Relaxed surfaces of SiPt2 (I4/mmm)

Miller indices refer to the conventional cell with roughly a = 3.9 Å, c = 5.9 Å. A slab's termination, or an adsorbate's site, needn't be the most stable one. Unless it was free, the lattice is the bulk crystal's, which may come from another functional.

A (101) slab with O added as an adsorbate (1 O, 18 Pt and 9 Si atoms), relaxed in RPBE with the first 15 atoms held:
28
Lattice="-5.9869 3.6222 0 -5.9869 -3.6222 0 0 0 22.5472" pbc="T T F"
Pt -5.987 -3.13 6.105
Pt -7.983 0.492 6.105
Pt -3.991 0.492 6.105
Si -7.983 -1.907 6.629
Si -3.991 -1.907 6.629
Si -5.987 1.716 6.629
Pt -9.978 -0.73 7.57
Pt -5.987 -0.73 7.57
Pt -1.996 -0.73 7.57
Pt -7.983 -1.985 9.181
Pt -3.991 -1.985 9.181
Pt -5.987 1.637 9.181
Si -9.978 -0.776 10.024
Si -5.987 -0.776 10.024
Si -1.996 -0.776 10.024
Pt -6.015 -3.19 10.845
Pt -7.954 0.432 10.845
Pt -3.991 0.426 10.808
Pt -9.978 -0.843 12.389
Pt -5.834 -0.871 12.52
Pt -2.149 -0.871 12.52
Si -6.057 -3.309 13.338
Si -7.912 0.314 13.338
Pt -8.039 -2.064 13.849
Pt -5.93 1.558 13.849
Pt -3.991 -2.414 14.151
Si -3.991 0.194 14.209
O -3.991 -0.794 15.508

A (101) slab with O added as an adsorbate (1 O, 18 Pt and 9 Si atoms), relaxed in RPBE with the first 15 atoms held:
28
Lattice="-5.9869 3.6222 0 -5.9869 -3.6222 0 0 0 22.5472" pbc="T T F"
Pt -5.987 -3.13 6.105
Pt -7.983 0.492 6.105
Pt -3.991 0.492 6.105
Si -7.983 -1.907 6.629
Si -3.991 -1.907 6.629
Si -5.987 1.716 6.629
Pt -9.978 -0.73 7.57
Pt -5.987 -0.73 7.57
Pt -1.996 -0.73 7.57
Pt -7.983 -1.985 9.181
Pt -3.991 -1.985 9.181
Pt -5.987 1.637 9.181
Si -9.978 -0.776 10.024
Si -5.987 -0.776 10.024
Si -1.996 -0.776 10.024
Pt -7.994 0.449 10.841
Pt -3.98 0.449 10.841
Pt -5.987 -3.193 10.869
Pt -5.987 -0.835 12.426
Pt -9.997 -0.762 12.499
Pt -1.977 -0.762 12.499
Si -8.022 0.433 13.391
Si -3.951 0.433 13.391
Si -5.987 -3.301 13.502
Pt -5.987 1.505 13.923
Pt -8.046 -1.875 14.032
Pt -3.928 -1.875 14.032
O -5.987 -2.683 15.031

A (101) slab with OH added as an adsorbate (1 H, 1 O, 18 Pt and 9 Si atoms), relaxed in RPBE with the first 15 atoms held:
29
Lattice="-5.9869 3.6222 0 -5.9869 -3.6222 0 0 0 22.5472" pbc="T T F"
Pt -5.987 -3.13 6.105
Pt -7.983 0.492 6.105
Pt -3.991 0.492 6.105
Si -7.983 -1.907 6.629
Si -3.991 -1.907 6.629
Si -5.987 1.716 6.629
Pt -9.978 -0.73 7.57
Pt -5.987 -0.73 7.57
Pt -1.996 -0.73 7.57
Pt -7.983 -1.985 9.181
Pt -3.991 -1.985 9.181
Pt -5.987 1.637 9.181
Si -9.978 -0.776 10.024
Si -5.987 -0.776 10.024
Si -1.996 -0.776 10.024
Pt -5.987 -3.192 10.836
Pt -7.992 0.435 10.843
Pt -3.981 0.434 10.843
Pt -5.987 -0.798 12.439
Pt -9.98 -0.842 12.458
Pt -1.994 -0.842 12.459
Si -8.003 0.352 13.375
Si -3.97 0.352 13.375
Pt -7.869 -2.116 13.854
Pt -4.105 -2.117 13.853
Pt -5.986 1.627 13.891
Si -5.988 -3.362 14.691
O -5.988 -3.419 16.371
H -5.99 -2.559 16.821

A (101) slab (18 Pt and 9 Si atoms), relaxed in RPBE with the first 15 atoms held:
27
Lattice="-5.9869 3.6222 0 -5.9869 -3.6222 0 0 0 22.5472" pbc="T T F"
Pt -5.987 -3.13 6.105
Pt -7.983 0.492 6.105
Pt -3.991 0.492 6.105
Si -7.983 -1.907 6.629
Si -3.991 -1.907 6.629
Si -5.987 1.716 6.629
Pt -9.978 -0.73 7.57
Pt -5.987 -0.73 7.57
Pt -1.996 -0.73 7.57
Pt -7.983 -1.985 9.181
Pt -3.991 -1.985 9.181
Pt -5.987 1.637 9.181
Si -9.978 -0.776 10.024
Si -5.987 -0.776 10.024
Si -1.996 -0.776 10.024
Pt -5.987 -3.188 10.867
Pt -7.983 0.435 10.864
Pt -3.991 0.434 10.864
Pt -9.976 -0.822 12.475
Pt -5.987 -0.822 12.475
Pt -1.998 -0.822 12.476
Si -5.988 -3.266 13.414
Si -7.982 0.356 13.417
Si -3.991 0.356 13.418
Pt -7.981 -2.042 13.941
Pt -3.993 -2.043 13.94
Pt -5.986 1.582 13.936

A (001) slab with O added as an adsorbate (1 O, 24 Pt and 12 Si atoms), relaxed in RPBE with the first 22 atoms held:
37
Lattice="5.6445 5.6445 0 -5.6445 5.6445 0 0 0 23.2885" pbc="T T F"
Si 0 0 6.214
Si 0 5.645 6.214
Pt -1.442 1.443 7.412
Pt 1.442 1.443 7.412
Pt -4.202 4.201 7.412
Pt -1.442 4.201 7.412
Pt 1.442 4.201 7.412
Pt 4.202 4.201 7.412
Pt -1.442 7.088 7.412
Pt 1.442 7.088 7.412
Si 0 2.822 8.855
Si -2.822 5.645 8.856
Si 2.822 5.645 8.856
Si 0 8.467 8.855
Pt -1.411 1.411 10.394
Pt 1.411 1.411 10.394
Pt -4.233 4.233 10.394
Pt -1.411 4.233 10.394
Pt 1.411 4.233 10.394
Pt 4.233 4.233 10.394
Pt -1.411 7.056 10.394
Pt 1.411 7.056 10.394
Si -2.785 8.467 11.949
Si 2.785 8.467 11.949
Si 0 5.685 11.955
Si 0 11.249 11.954
Pt -4.222 4.243 13.422
Pt 4.221 4.244 13.421
Pt -1.465 4.286 13.363
Pt 1.464 4.286 13.364
Pt -4.18 7.004 13.364
Pt -1.423 7.047 13.422
Pt 1.422 7.047 13.423
Pt 4.179 7.003 13.363
Si -0.001 2.822 14.479
Si -0.001 8.469 14.815
O -0.004 8.475 16.37

A (001) slab with OH added as an adsorbate (1 H, 1 O, 24 Pt and 12 Si atoms), relaxed in RPBE with the first 22 atoms held:
38
Lattice="5.6445 5.6445 0 -5.6445 5.6445 0 0 0 23.2885" pbc="T T F"
Si 0 0 6.214
Si 0 5.645 6.214
Pt -1.442 1.443 7.412
Pt 1.442 1.443 7.412
Pt -4.202 4.201 7.412
Pt -1.442 4.201 7.412
Pt 1.442 4.201 7.412
Pt 4.202 4.201 7.412
Pt -1.442 7.088 7.412
Pt 1.442 7.088 7.412
Si 0 2.822 8.855
Si -2.822 5.645 8.856
Si 2.822 5.645 8.856
Si 0 8.467 8.855
Pt -1.411 1.411 10.394
Pt 1.411 1.411 10.394
Pt -4.233 4.233 10.394
Pt -1.411 4.233 10.394
Pt 1.411 4.233 10.394
Pt 4.233 4.233 10.394
Pt -1.411 7.056 10.394
Pt 1.411 7.056 10.394
Si -0.001 5.682 11.944
Si -2.786 8.466 11.942
Si 2.788 8.467 11.941
Si 0.001 11.254 11.943
Pt -4.21 4.257 13.433
Pt -1.454 4.278 13.359
Pt 1.454 4.277 13.356
Pt 4.21 4.259 13.428
Pt -4.189 7.012 13.359
Pt -1.432 7.035 13.439
Pt 1.438 7.033 13.428
Pt 4.192 7.014 13.358
Si 0.002 2.824 14.521
Si 0 8.467 14.687
O -0.03 8.434 16.346
H 0.553 9.068 16.793
